Relaxed crystal structures

Ti3Co2Ga3 (P4/mmm), relaxed in r2SCAN:
{"group": "P4/mmm", "cell": {"a": 2.906, "c": 13.34}, "sites": [["Ti", "1a", 0, 0, 0], ["Co", "2h", 0.5, 0.5, 0.1079], ["Ga", "2g", 0, 0, 0.2152], ["Ti", "2h", 0.5, 0.5, 0.3548], ["Ga", "1b", 0, 0, 0.5]]}
